Relaxed point defects in AlBiCdTe (Pmn21)

Each is one defect in a periodic cell, named by the atoms that it adds and removes. Nearby atoms may have rearranged, and its site needn't be the most stable one. Unless it was free, the lattice is the bulk crystal's, which may come from another functional.

One Te vacancy (Al12Bi12Cd12Te11, charge +2), relaxed in r2SCAN+rVV10:
47
Lattice="0 9.072 -6.4512 0 9.072 6.4512 13.5409 0 0" pbc="T T T"
Bi 2.252 10.02 -5.035
Bi 11.294 10.018 -5.034
Bi 6.772 10.184 -4.96
Cd 2.72 12.311 -3.519
Cd 10.828 12.309 -3.517
Al 6.77 7.969 -3.379
Al 2.342 7.924 -3.274
Al 11.198 7.923 -3.273
Cd 6.774 12.338 -3.109
Bi -0.001 8.005 -1.844
Bi 4.581 7.974 -1.743
Bi 8.958 7.973 -1.743
Te 0.001 3.425 -1.426
Te 4.505 3.382 -1.446
Te 9.04 3.38 -1.447
Te 4.502 12.474 -1.398
Te 9.045 12.472 -1.397
Al 0.002 1.138 -0.13
Al 4.547 1.104 -0.101
Al 8.998 1.102 -0.101
Al 4.559 10.152 -0.128
Al 8.983 10.15 -0.128
Cd 0 5.858 0.044
Cd 4.523 5.799 0.067
Cd 9.016 5.796 0.066
Cd 4.535 14.931 0.069
Cd 9.002 14.931 0.068
Al 0.001 9.705 0.215
Cd 13.539 15.386 0.313
Bi 2.34 10.167 1.487
Bi 6.771 10.179 1.482
Bi 11.203 10.166 1.486
Te 2.244 5.744 1.768
Te 6.769 5.659 1.775
Te 11.295 5.742 1.767
Te 2.283 14.73 1.78
Te 6.77 14.737 1.777
Te 11.255 14.73 1.78
Al 6.771 7.962 3.064
Al 2.341 7.994 3.176
Al 11.201 7.992 3.175
Cd 2.239 12.321 3.332
Cd 6.772 12.334 3.323
Cd 11.304 12.32 3.33
Bi 0.001 8.081 4.604
Bi 4.589 8.007 4.703
Bi 8.952 8.007 4.703

One Te vacancy (Al12Bi12Cd12Te11, charge +1, atomic moments summing to 0.4 μB), relaxed in r2SCAN+rVV10:
47
Lattice="0 9.072 -6.4512 0 9.072 6.4512 13.5409 0 0" pbc="T T T"
Bi 2.235 10.008 -5.009
Bi 11.309 10.008 -5.009
Bi 6.772 10.144 -4.953
Cd 2.589 12.256 -3.385
Cd 10.936 12.262 -3.398
Al 2.263 7.888 -3.26
Al 11.275 7.89 -3.257
Al 6.768 7.952 -3.322
Cd 6.767 12.324 -3.129
Bi -0.001 8.011 -1.733
Bi 4.535 8.009 -1.737
Bi 9.001 8.01 -1.738
Te 0.001 3.422 -1.459
Te 4.5 3.381 -1.437
Te 9.045 3.379 -1.437
Te 4.513 12.461 -1.382
Te 9.024 12.461 -1.385
Al 0.009 10.363 -0.304
Al 4.532 1.106 -0.082
Al 9.013 1.105 -0.082
Al 0.001 1.16 -0.13
Al 9.042 10.159 -0.05
Al 4.506 10.158 -0.048
Cd 0.001 5.833 0.078
Cd 4.508 5.82 0.065
Cd 9.029 5.819 0.062
Cd 4.53 14.94 0.063
Cd 9.014 14.939 0.061
Cd -0.001 15.336 0.319
Bi 2.183 10.125 1.403
Bi 11.368 10.129 1.396
Bi 6.775 10.146 1.484
Te 2.241 5.688 1.804
Te 6.77 5.666 1.779
Te 11.298 5.693 1.801
Te 2.292 14.695 1.791
Te 6.772 14.74 1.787
Te 11.249 14.698 1.794
Al 2.291 7.991 3.125
Al 6.771 7.96 3.109
Al 11.251 7.997 3.122
Cd 2.263 12.225 3.292
Cd 11.282 12.224 3.289
Cd 6.773 12.304 3.322
Bi 0 8.073 4.631
Bi 4.534 8.024 4.687
Bi 9.009 8.024 4.686

One Bi vacancy (Al12Bi11Cd12Te12, charge +3), relaxed in r2SCAN+rVV10:
47
Lattice="0 9.072 -6.4512 0 9.072 6.4512 13.5409 0 0" pbc="T T T"
Bi 2.383 10.099 -5.007
Bi 6.77 10.123 -4.975
Bi 11.156 10.098 -5.007
Al 2.284 7.985 -3.28
Al 6.769 7.961 -3.318
Al 11.253 7.985 -3.28
Cd 2.347 12.285 -3.171
Cd 6.768 12.322 -3.211
Cd 11.191 12.281 -3.167
Bi 13.539 7.996 -1.818
Bi 4.53 8.005 -1.742
Bi 9.007 8.003 -1.74
Te 0 12.402 -1.553
Te 0 3.415 -1.486
Te 4.573 3.441 -1.455
Te 8.971 3.444 -1.456
Te 4.555 12.427 -1.47
Te 8.981 12.427 -1.469
Al 4.595 1.171 -0.163
Al 8.944 1.174 -0.163
Al 0.001 10.124 -0.16
Al 4.54 10.17 -0.09
Al 9 10.17 -0.09
Cd 13.537 5.878 0.02
Cd 4.573 14.796 0.023
Cd 8.969 14.8 0.019
Cd 4.531 5.837 0.073
Cd 9.012 5.836 0.078
Al -0.001 1.57 0.346
Cd 0 14.247 0.508
Bi 2.223 10.254 1.441
Bi 11.318 10.252 1.438
Bi 6.77 10.138 1.486
Te 2.219 5.667 1.778
Te 6.769 5.683 1.781
Te 11.321 5.666 1.785
Te 2.359 14.783 1.79
Te 6.772 14.772 1.764
Te 11.18 14.784 1.789
Al 2.772 7.991 2.78
Al 10.762 7.994 2.779
Al 6.765 7.96 3.114
Cd 6.772 12.344 3.233
Cd 2.338 12.361 3.348
Cd 11.204 12.36 3.345
Bi 4.566 7.984 4.766
Bi 8.965 7.989 4.763

One Bi vacancy (Al12Bi11Cd12Te12, charge -3), relaxed in r2SCAN+rVV10:
47
Lattice="0 9.072 -6.4512 0 9.072 6.4512 13.5409 0 0" pbc="T T T"
Bi 1.993 10.073 -5.217
Bi 11.547 10.069 -5.217
Bi 6.771 10.185 -4.913
Al 2.182 7.969 -3.435
Al 11.355 7.965 -3.434
Cd 2.129 12.272 -3.347
Cd 11.415 12.27 -3.348
Al 6.768 7.973 -3.25
Cd 6.773 12.315 -3.009
Bi 4.423 7.975 -1.764
Bi 9.114 7.973 -1.763
Bi 13.539 7.964 -1.717
Te 13.539 3.412 -1.458
Te 4.436 3.376 -1.441
Te 9.104 3.374 -1.44
Te 0.002 12.429 -1.424
Te 4.379 12.385 -1.438
Te 9.166 12.383 -1.437
Cd 13.538 15.445 -1.004
Al 4.468 1.079 -0.005
Al 9.072 1.077 -0.006
Al 4.394 10.115 0.003
Al 9.146 10.112 0.003
Al -0.001 10.158 -0.023
Cd 4.382 5.808 0.138
Cd 9.15 5.807 0.141
Cd 4.481 14.9 0.067
Cd 9.057 14.898 0.069
Cd -0.001 5.795 0.185
Bi 6.771 10.133 1.46
Te 2.042 14.836 1.537
Te 11.497 14.832 1.537
Bi 2.173 9.981 1.689
Bi 11.367 9.977 1.691
Te 6.765 5.668 1.785
Te 6.768 14.744 1.807
Te 2.205 5.859 1.996
Te 11.331 5.856 1.993
Cd 2.168 12.454 3.13
Cd 11.368 12.451 3.13
Al 6.769 7.967 3.156
Cd 6.77 12.299 3.369
Al 1.783 8.068 3.904
Al 11.755 8.064 3.903
Bi 4.499 8.031 4.706
Bi 9.039 8.029 4.706
Al 0 9.725 5.413

One Bi vacancy (Al12Bi11Cd12Te12, charge +1), relaxed in r2SCAN+rVV10:
47
Lattice="0 9.072 -6.4512 0 9.072 6.4512 13.5409 0 0" pbc="T T T"
Bi 6.763 10.109 -5.02
Bi 2.272 10.171 -4.908
Bi 11.264 10.174 -4.9
Al 2.304 7.911 -3.346
Al 11.229 7.91 -3.344
Al 6.767 7.955 -3.306
Cd 6.769 12.266 -3.187
Cd 2.14 12.271 -2.985
Cd 11.396 12.275 -2.979
Bi 13.537 7.936 -1.837
Bi 9.019 7.949 -1.731
Bi 4.515 7.952 -1.733
Te 4.487 3.39 -1.51
Te 9.056 3.39 -1.503
Te 4.53 12.405 -1.451
Te 0 3.148 -1.406
Te 9.005 12.402 -1.446
Te 0 12.593 -1.219
Al 0.001 10.137 -0.233
Al 4.473 1.147 -0.094
Al 9.061 1.149 -0.084
Al 4.518 10.134 -0.079
Al 9.025 10.129 -0.073
Cd 13.533 16.288 -0.086
Al 13.535 0.837 0.025
Cd 0.001 5.74 -0.038
Cd 4.527 5.761 0.078
Cd 9.017 5.762 0.084
Cd 4.44 14.754 0.143
Cd 9.097 14.758 0.136
Bi 2.194 10.203 1.444
Bi 11.352 10.203 1.448
Bi 6.771 10.102 1.5
Te 2.047 14.805 1.617
Te 11.486 14.805 1.617
Te 2.208 5.606 1.803
Te 11.335 5.609 1.806
Te 6.771 5.663 1.822
Te 6.77 14.756 1.755
Al 2.753 7.944 2.8
Al 10.798 7.946 2.808
Al 6.772 7.947 3.183
Cd 6.774 12.329 3.26
Cd 2.187 12.424 3.257
Cd 11.352 12.426 3.259
Bi 4.544 7.938 4.816
Bi 8.999 7.945 4.817

One Bi vacancy (Al12Bi11Cd12Te12, charge -1), relaxed in r2SCAN+rVV10:
47
Lattice="0 9.072 -6.4512 0 9.072 6.4512 13.5409 0 0" pbc="T T T"
Bi 1.875 9.925 -5.294
Bi 11.248 10.223 -4.955
Bi 6.653 10.179 -4.934
Al 2.17 7.898 -3.43
Al 11.295 7.967 -3.381
Al 6.761 7.964 -3.283
Cd 2.028 12.077 -3.337
Cd 11.402 12.473 -3.145
Cd 6.698 12.286 -3.011
Bi 4.429 7.966 -1.795
Bi 9.071 7.954 -1.734
Bi 13.517 7.964 -1.736
Te 4.458 3.289 -1.496
Te 13.429 3.309 -1.443
Te 9.128 3.483 -1.417
Te 4.31 12.296 -1.445
Te 9.07 12.438 -1.428
Te 0.058 12.528 -1.345
Cd 0.765 15.731 -0.98
Al 4.372 1.009 -0.061
Al 9.072 10.14 -0.055
Al 13.535 10.165 -0.062
Al 8.945 1.192 -0.018
Cd 4.583 5.742 -0.011
Al 4.41 10.05 0.021
Cd 4.505 14.746 0.109
Cd 9.115 14.913 0.114
Cd 13.5 5.796 0.152
Cd 9.204 5.881 0.26
Bi 6.768 10.142 1.477
Te 11.603 14.974 1.455
Bi 11.314 10.211 1.579
Te 2.087 14.721 1.613
Te 2.328 5.533 1.736
Bi 2.138 9.907 1.684
Te 6.811 5.635 1.812
Te 6.808 14.729 1.796
Te 11.453 6.051 2.154
Al 6.832 7.956 3.122
Cd 11.334 12.641 3.08
Cd 2.133 12.31 3.242
Al 2.243 7.635 3.382
Cd 6.827 12.311 3.366
Al 11.554 8.435 3.727
Bi 4.63 7.889 4.745
Bi 9.012 8.081 4.783
Al 12.999 9.782 5.813

One Bi vacancy (Al12Bi11Cd12Te12, charge +2, atomic moments summing to 0.5 μB), loosely relaxed in r2SCAN+rVV10:
47
Lattice="0 9.072 -6.4512 0 9.072 6.4512 13.5409 0 0" pbc="T T T"
Bi 6.77 10.119 -5.025
Bi 2.391 10.114 -4.894
Bi 11.152 10.115 -4.892
Al 6.769 7.944 -3.35
Al 2.353 7.863 -3.291
Al 11.183 7.863 -3.29
Cd 6.771 12.277 -3.192
Cd 2.132 12.277 -3.003
Cd 11.41 12.281 -3.002
Bi 13.539 7.936 -1.866
Bi 4.567 7.955 -1.712
Bi 8.969 7.955 -1.712
Te 4.485 3.396 -1.529
Te 9.059 3.397 -1.529
Te 4.527 12.397 -1.482
Te 9.015 12.397 -1.482
Te -0.001 3.207 -1.411
Te 0.001 12.584 -1.239
Al 0 10.137 -0.275
Al 4.53 1.141 -0.166
Al 9.012 1.143 -0.164
Al 4.527 10.149 -0.081
Al 9.013 10.149 -0.081
Cd 0.001 5.779 -0.035
Cd 4.531 5.75 0.074
Cd 9.011 5.75 0.075
Cd 4.476 14.75 0.09
Cd 9.055 14.753 0.085
Al 0.001 1.123 0.236
Cd 13.535 16.453 0.498
Bi 2.182 10.179 1.408
Bi 11.358 10.179 1.408
Bi 6.77 10.111 1.493
Te 2.111 14.78 1.635
Te 11.418 14.782 1.632
Te 6.767 14.74 1.742
Te 2.21 5.591 1.775
Te 6.77 5.648 1.799
Te 11.331 5.593 1.775
Al 2.763 7.93 2.762
Al 10.774 7.931 2.762
Al 6.767 7.937 3.139
Cd 2.2 12.36 3.247
Cd 11.342 12.362 3.243
Cd 6.772 12.319 3.257
Bi 4.545 7.928 4.776
Bi 8.99 7.932 4.775

One Bi vacancy (Al12Bi11Cd12Te12, charge -2, atomic moments summing to 0.4 μB), relaxed in r2SCAN+rVV10:
47
Lattice="0 9.072 -6.4512 0 9.072 6.4512 13.5409 0 0" pbc="T T T"
Bi 1.937 10.006 -5.242
Bi 11.332 10.166 -5.016
Bi 6.699 10.181 -4.927
Al 2.165 7.918 -3.442
Al 11.308 7.943 -3.387
Al 6.757 7.973 -3.264
Cd 2.078 12.159 -3.298
Cd 11.406 12.393 -3.204
Cd 6.761 12.289 -3
Bi 4.418 7.971 -1.787
Bi 9.079 7.961 -1.737
Bi 13.526 7.99 -1.729
Te 4.438 3.325 -1.496
Te 13.467 3.407 -1.452
Te 9.1 3.408 -1.437
Te 4.363 12.339 -1.433
Te 9.121 12.397 -1.388
Te 0.03 12.539 -1.354
Cd 0.31 15.762 -1.221
Al 4.409 1.052 -0.045
Al 8.989 1.12 -0.019
Cd 4.545 5.759 0.03
Al 4.41 10.078 0.012
Al 9.134 10.102 0.013
Al 13.533 10.187 -0.049
Cd 4.454 14.812 0.113
Cd 9.064 14.902 0.115
Cd 9.184 5.818 0.181
Cd 13.512 5.821 0.16
Bi 6.775 10.121 1.469
Te 1.996 14.797 1.529
Te 11.533 14.898 1.505
Bi 2.157 9.961 1.68
Bi 11.377 10.051 1.688
Te 2.316 5.637 1.797
Te 6.813 5.639 1.807
Te 6.762 14.738 1.812
Te 11.378 5.929 2.047
Al 6.838 7.952 3.141
Cd 11.322 12.54 3.097
Cd 2.127 12.417 3.166
Cd 6.792 12.295 3.352
Al 2.171 7.752 3.496
Al 11.717 8.186 3.887
Bi 4.624 7.941 4.747
Bi 9.056 8.035 4.75
Al 13.19 9.863 5.765

One Bi vacancy (Al12Bi11Cd12Te12, charge -4, atomic moments summing to 0.4 μB), relaxed in r2SCAN+rVV10:
47
Lattice="0 9.072 -6.4512 0 9.072 6.4512 13.5409 0 0" pbc="T T T"
Bi 2.025 10.084 -5.148
Bi 11.516 10.085 -5.148
Bi 6.77 10.148 -4.972
Al 2.203 7.974 -3.387
Al 11.335 7.975 -3.386
Al 6.768 7.971 -3.272
Cd 2.147 12.29 -3.302
Cd 11.397 12.291 -3.301
Cd 6.772 12.322 -3.109
Bi -0.001 7.986 -1.7
Bi 4.457 7.99 -1.741
Bi 9.081 7.991 -1.741
Te 4.43 12.424 -1.453
Te 9.114 12.422 -1.452
Te 13.539 3.319 -1.447
Te 4.454 3.362 -1.44
Te 9.086 3.362 -1.439
Te 0.002 12.515 -1.418
Cd 13.537 15.531 -0.724
Al -0.001 10.228 -0.057
Al 4.441 1.028 -0.043
Al 9.099 1.028 -0.043
Al 4.416 10.16 -0.006
Al 9.126 10.159 -0.005
Cd 4.454 14.982 0.032
Cd 9.082 14.982 0.032
Cd -0.001 5.729 0.106
Cd 4.395 5.799 0.138
Cd 9.142 5.8 0.137
Bi 6.771 10.094 1.485
Bi 2.179 9.971 1.629
Bi 11.363 9.97 1.63
Te 2.086 14.815 1.622
Te 11.45 14.815 1.623
Te 6.769 5.716 1.796
Te 6.768 14.761 1.762
Te 2.186 5.821 1.936
Te 11.351 5.82 1.935
Cd 2.174 12.386 3.156
Cd 11.363 12.387 3.156
Al 6.769 7.975 3.301
Cd 6.769 12.303 3.325
Al 1.451 8.041 3.793
Al 12.085 8.037 3.794
Bi 4.307 8.041 4.594
Bi 9.23 8.041 4.594
Al 0 9.598 5.587

One Al vacancy (Al11Bi12Cd12Te12, charge -3), loosely relaxed in r2SCAN+rVV10:
47
Lattice="0 9.072 -6.4512 0 9.072 6.4512 13.5409 0 0" pbc="T T T"
Bi 1.887 10.108 -5.19
Bi 11.658 10.107 -5.193
Bi 6.77 10.13 -5.017
Al 2.24 8.099 -3.375
Al 11.305 8.097 -3.381
Al 6.77 8 -3.288
Cd 11.29 12.129 -3.253
Cd 2.255 12.125 -3.244
Cd 6.773 12.294 -3.171
Bi 4.482 8 -1.75
Bi 9.061 8.004 -1.755
Bi 0 8.012 -1.739
Te 0 12.472 -1.458
Te 4.496 12.451 -1.453
Te 9.052 12.45 -1.455
Te 0.004 3.251 -1.368
Te 4.484 3.344 -1.444
Te 9.052 3.345 -1.437
Cd 0.002 5.715 -0.069
Al 0 10.199 -0.086
Al 4.49 10.172 -0.069
Al 9.059 10.173 -0.071
Cd 0.002 15.018 -0.111
Cd 4.474 14.934 0.046
Cd 9.073 14.932 0.046
Al 4.363 1.094 0.055
Al 9.178 1.09 0.057
Cd 4.464 5.79 0.062
Cd 9.075 5.799 0.061
Bi 2.249 10.137 1.515
Bi 6.775 10.131 1.481
Bi 11.295 10.14 1.52
Te 2.218 5.638 1.785
Te 11.322 5.64 1.783
Te 6.77 5.707 1.779
Te 2.219 14.806 1.77
Te 6.773 14.775 1.774
Te 11.325 14.802 1.772
Al 2.108 7.912 3.168
Al 11.434 7.912 3.171
Al 6.77 7.977 3.205
Cd 6.771 12.319 3.317
Cd 2.133 12.387 3.303
Cd 11.401 12.386 3.317
Bi 4.452 8.061 4.688
Bi 9.087 8.059 4.689
Bi 0.002 8.353 4.854

One Al vacancy (Al11Bi12Cd12Te12, charge -2, atomic moments summing to 0.6 μB), relaxed in r2SCAN+rVV10:
47
Lattice="0 9.072 -6.4512 0 9.072 6.4512 13.5409 0 0" pbc="T T T"
Bi 1.915 10.055 -5.244
Bi 11.632 10.056 -5.244
Bi 6.772 10.133 -4.976
Al 2.238 8.053 -3.402
Al 11.302 8.054 -3.403
Al 6.77 7.976 -3.284
Cd 2.223 12.168 -3.329
Cd 11.321 12.171 -3.333
Cd 6.773 12.307 -3.153
Bi -0.001 8.009 -1.771
Bi 4.469 7.991 -1.761
Bi 9.071 7.991 -1.762
Te 0.001 12.438 -1.5
Te 4.452 12.428 -1.501
Te 9.093 12.428 -1.5
Te 4.494 3.356 -1.425
Te 9.052 3.356 -1.422
Te 0.002 3.265 -1.308
Cd 0.002 5.752 -0.053
Al 0.001 10.174 -0.094
Al 4.484 10.166 -0.085
Al 9.061 10.166 -0.086
Cd 0 14.928 -0.06
Cd 4.48 14.88 0.035
Cd 9.062 14.881 0.034
Al 4.41 1.107 0.055
Al 9.136 1.106 0.058
Cd 4.455 5.804 0.081
Cd 9.085 5.805 0.082
Bi 2.244 10.19 1.515
Bi 6.773 10.159 1.461
Bi 11.3 10.19 1.516
Te 2.199 5.725 1.831
Te 6.769 5.701 1.776
Te 11.344 5.728 1.828
Te 2.232 14.765 1.767
Te 6.771 14.757 1.764
Te 11.309 14.765 1.767
Al 2.228 8.016 3.209
Al 6.77 7.985 3.151
Al 11.314 8.017 3.21
Cd 6.774 12.326 3.329
Cd 2.13 12.391 3.364
Cd 11.412 12.392 3.365
Bi 4.524 8.056 4.734
Bi 9.017 8.056 4.734
Bi 0.001 8.251 4.877

One interstitial Te atom (Al12Bi12Cd12Te13, charge -2), loosely relaxed in r2SCAN+rVV10:
49
Lattice="0 9.072 -6.4512 0 9.072 6.4512 13.5409 0 0" pbc="T T T"
Bi 2.206 10.289 -4.973
Bi 11.41 10.338 -4.913
Bi 6.709 10.303 -4.826
Al 6.803 7.98 -3.373
Al 2.314 8.065 -3.398
Al 11.29 8.056 -3.433
Cd 2.265 12.447 -3.095
Cd 11.392 12.559 -3.137
Cd 6.788 12.444 -2.963
Bi 0.029 8.13 -1.917
Bi 9.076 8.095 -1.852
Bi 4.553 8.042 -1.811
Te 0.049 3.236 -1.695
Te 4.543 3.385 -1.531
Te 9.015 3.431 -1.473
Te 9.115 12.525 -1.356
Te 0.033 12.473 -1.301
Te 4.439 12.362 -1.221
Cd 0.369 5.753 -0.497
Al 0.001 1.051 -0.18
Cd 9.689 5.863 -0.229
Cd 4.537 5.817 -0.084
Al 13.533 10.128 -0.051
Al 9.04 10.197 -0.093
Al 4.484 1.213 -0.004
Al 4.533 10.066 0.028
Cd 4.498 14.981 0.028
Cd 0.006 14.998 0.101
Cd 9.057 15.087 0.064
Al 9.041 1.363 0.205
Te 12.006 5.624 1.512
Bi 2.245 9.918 1.491
Bi 6.821 9.942 1.527
Bi 11.254 9.956 1.477
Te 2.157 5.67 1.641
Te 6.773 14.744 1.761
Te 11.286 14.75 1.821
Te 2.271 14.792 1.799
Te 8.768 6.173 2.346
Te 5.445 5.605 2.505
Al 10.898 7.643 2.968
Cd 2.361 12.223 3.108
Al 6.862 7.737 3.234
Cd 6.794 12.239 3.191
Cd 11.204 12.201 3.203
Al 2.157 7.821 3.259
Bi 13.282 7.953 4.603
Bi 4.494 8.164 4.76
Bi 9.017 8.373 4.968

One interstitial Te atom (Al12Bi12Cd12Te13, charge -1, atomic moments summing to 0.6 μB), relaxed in r2SCAN+rVV10:
49
Lattice="0 9.072 -6.4512 0 9.072 6.4512 13.5409 0 0" pbc="T T T"
Bi 2.205 10.256 -4.981
Bi 6.741 10.271 -4.89
Bi 11.448 10.3 -4.9
Al 2.294 8.048 -3.395
Al 6.806 7.99 -3.381
Al 11.311 8.026 -3.411
Cd 2.23 12.382 -3.086
Cd 11.391 12.499 -3.11
Cd 6.726 12.312 -2.943
Bi 0.037 8.092 -1.873
Bi 9.076 8.117 -1.865
Bi 4.547 8.09 -1.841
Te 0.049 3.294 -1.628
Te 4.523 3.362 -1.546
Te 9.031 3.403 -1.481
Te 9.089 12.52 -1.39
Te 0.027 12.468 -1.291
Te 4.42 12.395 -1.249
Cd 0.365 5.779 -0.334
Cd 9.594 5.861 -0.269
Al 0.013 1.062 -0.191
Cd 4.461 5.827 -0.199
Al 13.533 10.122 -0.051
Al 9.06 10.207 -0.099
Al 4.483 1.206 -0.006
Al 4.51 10.095 0.013
Cd 4.518 14.975 0.045
Cd 0.01 14.999 0.096
Cd 9.061 15.023 0.082
Al 9.103 1.34 0.188
Bi 2.24 9.959 1.496
Bi 6.814 10.019 1.483
Bi 11.261 9.98 1.487
Te 11.866 5.613 1.567
Te 2.25 5.668 1.738
Te 11.3 14.743 1.815
Te 2.277 14.794 1.784
Te 6.779 14.75 1.773
Te 5.648 5.604 2.299
Te 8.64 6.137 2.311
Al 10.935 7.698 3.014
Cd 2.316 12.254 3.126
Al 6.842 7.898 3.24
Cd 11.247 12.218 3.222
Cd 6.793 12.263 3.21
Al 2.189 7.869 3.257
Bi 13.322 7.962 4.605
Bi 4.508 8.15 4.774
Bi 9.022 8.311 4.978

One interstitial Bi atom (Al12Bi13Cd12Te12, charge +1), loosely relaxed in r2SCAN+rVV10:
49
Lattice="0 9.072 -6.4512 0 9.072 6.4512 13.5409 0 0" pbc="T T T"
Bi 2.335 10.041 -5.05
Bi 11.268 9.994 -5.097
Bi 6.766 10.127 -4.972
Cd 11.326 12.222 -3.372
Cd 2.463 12.301 -3.363
Al 6.775 7.965 -3.344
Cd 6.837 12.392 -3.268
Al 2.368 8.034 -3.209
Al 11.204 8.056 -3.189
Bi 0.02 8.138 -1.781
Bi 4.608 8.091 -1.695
Bi 8.946 8.162 -1.703
Te 0.132 12.424 -1.728
Te 9.097 12.571 -1.592
Te 4.595 12.538 -1.537
Te 0.034 3.383 -1.403
Te 4.565 3.393 -1.43
Te 9.004 3.365 -1.371
Bi 12.344 15.044 -1.186
Al 8.904 10.378 -0.157
Al 0.044 1.074 -0.079
Al 4.584 1.099 -0.147
Al 8.967 1.073 -0.108
Al 0.003 10.302 -0.093
Al 4.623 10.309 -0.129
Cd 4.531 5.846 0.01
Cd 9.042 5.889 -0.037
Cd 13.527 5.915 -0.036
Cd 4.462 14.937 -0.012
Cd 9.088 14.949 0.035
Bi 11.194 10.274 1.31
Cd 13.435 15.083 1.349
Bi 2.332 10.224 1.355
Bi 6.782 10.263 1.536
Te 11.279 5.701 1.645
Te 2.26 5.691 1.662
Te 6.798 5.727 1.684
Te 6.746 14.803 1.697
Te 2.501 14.738 2.043
Te 10.793 14.695 2.329
Al 2.479 7.988 2.912
Al 11.283 8.062 2.884
Al 6.845 7.979 3.049
Cd 6.812 12.453 3.311
Cd 2.301 12.19 3.382
Cd 11.285 12.085 3.461
Bi 0.123 8.406 4.236
Bi 4.598 8.025 4.623
Bi 9.107 8.043 4.612

One interstitial Bi atom (Al12Bi13Cd12Te12, charge -1), loosely relaxed in r2SCAN+rVV10:
49
Lattice="0 9.072 -6.4512 0 9.072 6.4512 13.5409 0 0" pbc="T T T"
Bi 11.287 8.684 -5.682
Bi 2.251 10.192 -5.009
Bi 6.775 10.197 -5.011
Al 2.259 8.033 -3.334
Al 6.772 8.041 -3.334
Al 11.295 7.803 -3.172
Cd 2.213 12.362 -3.192
Cd 6.825 12.367 -3.196
Cd 11.276 11.967 -2.544
Bi 4.515 8.062 -1.785
Bi 0.04 8.074 -1.714
Bi 8.999 8.092 -1.728
Te 0.116 3.461 -1.57
Te 8.903 3.469 -1.575
Te 4.512 3.406 -1.545
Te 4.518 12.553 -1.525
Te 0.136 12.592 -1.273
Te 8.887 12.603 -1.262
Al 4.512 1.146 -0.155
Al 4.516 10.272 -0.203
Al 13.49 1.242 -0.047
Al 9.078 1.252 -0.046
Cd 4.515 5.823 -0.039
Al 0.054 10.247 -0.046
Al 8.979 10.252 -0.045
Cd 4.512 14.984 -0.006
Cd 9.127 5.873 0.057
Cd 13.434 5.856 0.074
Cd 9.139 15.167 0.128
Cd 13.433 15.157 0.112
Bi 11.282 2.612 1.173
Bi 11.287 10.127 1.416
Bi 2.342 10.171 1.417
Bi 6.691 10.168 1.418
Te 2.266 5.664 1.662
Te 6.765 5.672 1.661
Te 2.257 14.871 1.705
Te 6.766 14.877 1.706
Te 11.274 5.785 1.908
Te 11.291 14.519 1.943
Al 2.311 7.948 2.978
Al 6.718 7.952 2.985
Cd 2.291 12.414 3.132
Cd 6.728 12.416 3.126
Al 11.283 8.065 3.179
Cd 11.281 12.113 3.403
Bi 4.511 8.051 4.608
Bi 0.132 8.159 4.582
Bi 8.898 8.163 4.59

One interstitial Bi atom (Al12Bi13Cd12Te12, charge -3), relaxed in r2SCAN+rVV10:
49
Lattice="0 9.072 -6.4512 0 9.072 6.4512 13.5409 0 0" pbc="T T T"
Bi 11.322 10.18 -5.122
Bi 6.706 10.161 -5.041
Bi 2.28 10.369 -4.761
Cd 10.18 12.51 -3.947
Al 6.587 7.963 -3.432
Al 2.151 8.033 -3.332
Al 11.272 8.15 -3.332
Cd 7.19 12.353 -3.252
Cd 2.26 12.547 -2.863
Bi 8.877 8.469 -2.044
Bi 4.416 8.039 -1.772
Te 8.981 3.274 -1.667
Bi 13.485 8.091 -1.689
Te 4.462 3.358 -1.449
Te 0.041 3.539 -1.41
Te 13.397 12.407 -1.4
Te 4.695 12.469 -1.412
Te 9.217 12.604 -1.219
Al 9 1.066 -0.206
Al 4.372 1.044 -0.063
Al 4.488 10.21 -0.098
Cd 4.478 15.076 -0.078
Al 0.144 1.28 -0.004
Cd 4.466 5.814 -0.024
Al 0.048 10.249 0.034
Al 9.009 10.308 -0.021
Cd 13.509 14.89 -0.01
Cd 13.422 5.931 0.181
Bi 10.007 6.888 0.224
Cd 8.986 15.037 0.173
Cd 8.396 4.604 0.827
Bi 6.73 10.004 1.455
Bi 2.303 10.084 1.561
Bi 11.308 10.107 1.566
Te 2.251 14.837 1.73
Te 2.265 5.745 1.795
Te 6.672 14.701 1.793
Te 11.291 14.901 1.832
Al 8.005 7.612 2.001
Te 6.096 5.829 2.261
Te 12.023 5.618 2.608
Cd 6.671 12.191 3.237
Cd 2.245 12.392 3.219
Cd 11.398 12.382 3.221
Al 2.461 7.951 3.313
Al 11.38 8.027 3.4
Bi 8.898 7.962 4.614
Bi 4.887 8.154 4.582
Bi 0.175 8.182 4.838

One interstitial Bi atom (Al12Bi13Cd12Te12, charge -2, atomic moments summing to 0.5 μB), loosely relaxed in r2SCAN+rVV10:
49
Lattice="0 9.072 -6.4512 0 9.072 6.4512 13.5409 0 0" pbc="T T T"
Bi 11.285 8.65 -5.623
Bi 2.218 10.24 -5.003
Bi 6.81 10.247 -5.005
Al 2.239 8.056 -3.354
Al 6.788 8.062 -3.357
Al 11.288 7.891 -3.064
Cd 2.173 12.387 -3.133
Cd 6.853 12.391 -3.131
Cd 11.281 10.767 -2.512
Bi 4.515 8.112 -1.816
Bi 8.939 8.033 -1.655
Te 0.134 3.488 -1.571
Te 8.892 3.495 -1.574
Bi 0.09 8.021 -1.648
Te 4.514 3.439 -1.52
Te 4.513 12.555 -1.52
Te 9.111 12.632 -1.472
Te 13.456 12.622 -1.474
Al 4.516 10.288 -0.163
Al 4.514 1.178 -0.112
Cd 4.514 5.888 -0.055
Al 0.012 10.345 -0.146
Al 9.02 10.352 -0.147
Cd 4.514 15.039 -0.077
Al 9.139 1.285 -0.037
Al 13.432 1.275 -0.04
Cd 9.102 5.825 0.142
Cd 9.176 15.066 0.084
Cd 13.395 15.06 0.079
Cd 13.453 5.814 0.151
Bi 11.286 2.63 1.261
Bi 2.283 10.232 1.384
Bi 6.75 10.233 1.384
Bi 11.286 10.165 1.398
Te 2.305 5.702 1.711
Te 6.719 5.707 1.715
Te 2.262 14.905 1.657
Te 6.765 14.908 1.657
Te 11.274 5.776 1.938
Te 11.286 14.541 1.982
Al 2.271 8.024 2.981
Al 6.761 8.029 2.986
Al 11.285 8.091 3.149
Cd 2.315 12.462 3.123
Cd 6.71 12.466 3.12
Cd 11.284 12.123 3.424
Bi 4.514 8.143 4.572
Bi 0.1 8.164 4.614
Bi 8.932 8.171 4.62
